Relaxed structures: Fm-3m SrS(100) on Pm-3m BaSnO3(100)

1 cell of SrS(100) on 1 of BaSnO3(100), with [01-1] along [010]; the film is strained by −3.2% and −3.2% in the plane and +1.2% along its normal. The learned potential PET-MAD placed the film on the substrate, for up to three pairs of terminations. DFT then relaxed up to 6 Å on each side of the interface, with the rest of the substrate held and the rest of the film rigid, and the same atoms of each slab alone.

The interface (5 Ba, 15 O, 6 S, 5 Sn and 6 Sr atoms), relaxed in r2SCAN+rVV10:
37
Lattice="4.1233 0 0 0 4.1233 0 0 0 50.4" pbc="T T F"
O 2.059 2.06 7.151
Ba 0.001 4.122 7.275
O 0 2.06 9.211
Sn 2.061 2.059 9.19
O 2.062 4.122 9.212
O 2.061 2.062 11.261
Ba 4.121 4.12 11.29
O 2.062 0 13.324
O 0 2.062 13.324
Sn 2.062 2.062 13.324
Ba 0 0 15.386
O 2.062 2.062 15.386
O 2.062 0 17.447
O 0 2.062 17.447
Sn 2.062 2.062 17.447
Ba 0 0 19.509
O 2.062 2.062 19.509
O 2.062 0 21.569
O 0 2.062 21.569
Sn 2.062 2.062 21.567
Ba 0 0 23.628
O 2.062 2.062 23.626
O 2.062 0 25.695
O 0 2.062 25.695
Sn 2.062 2.062 25.683
Sr 0 0.001 27.679
S 2.062 2.062 28.18
S 0.001 0.001 31.004
Sr 2.062 2.063 31.098
Sr 0.001 0.001 34.087
S 2.062 2.063 34.087
S 0.001 0.001 37.135
Sr 2.062 2.063 37.135
Sr 0.004 0.005 40.185
S 2.066 2.068 40.167
S 0.006 0.006 43.206
Sr 2.068 2.067 43.164

The strained slab of Fm-3m SrS(100) alone (6 S and 6 Sr atoms), relaxed in r2SCAN+rVV10:
12
Lattice="4.1233 0 0 0 4.1233 0 0 0 28.8" pbc="T T F"
Sr 0.004 0.006 6.849
S 2.066 2.068 6.805
S 0 0.007 9.844
Sr 2.062 2.067 9.825
Sr 0 0.004 12.875
S 2.061 2.065 12.875
S 0 0.004 15.923
Sr 2.061 2.065 15.923
Sr 0.003 0.007 18.974
S 2.065 2.071 18.956
S 0.005 0.008 21.995
Sr 2.067 2.069 21.952

The interface (5 Ba, 15 O, 6 S, 5 Sn and 6 Sr atoms), relaxed in r2SCAN+rVV10:
37
Lattice="4.1233 0 0 0 4.1233 0 0 0 50.4" pbc="T T F"
Sn 2.06 2.06 6.976
O 4.122 2.059 6.958
O 2.064 4.122 6.958
Ba 4.122 4.12 8.949
O 2.062 2.061 9.002
O 0.001 2.061 11.058
Sn 2.062 2.06 11.064
O 2.064 4.122 11.059
Ba 0 0 13.119
O 2.062 2.062 13.119
O 2.062 0 15.18
O 0 2.062 15.18
Sn 2.062 2.062 15.18
Ba 0 0 17.242
O 2.062 2.062 17.242
O 2.062 0 19.304
O 0 2.062 19.304
Sn 2.062 2.062 19.304
Ba 0 0 21.337
O 2.062 2.062 21.364
O 2.062 0 23.392
O 0 2.062 23.392
Sn 2.062 2.062 23.442
Ba 0 0.001 25.288
O 2.062 2.062 25.515
Sr 2.062 2.063 28.17
S 0 0.001 28.334
Sr 0 0.002 31.317
S 2.062 2.063 31.274
S 0 0.002 34.334
Sr 2.062 2.063 34.334
Sr 0 0.002 37.382
S 2.062 2.063 37.382
S 0.004 0.007 40.414
Sr 2.065 2.067 40.432
Sr 0.006 0.005 43.41
S 2.067 2.068 43.453
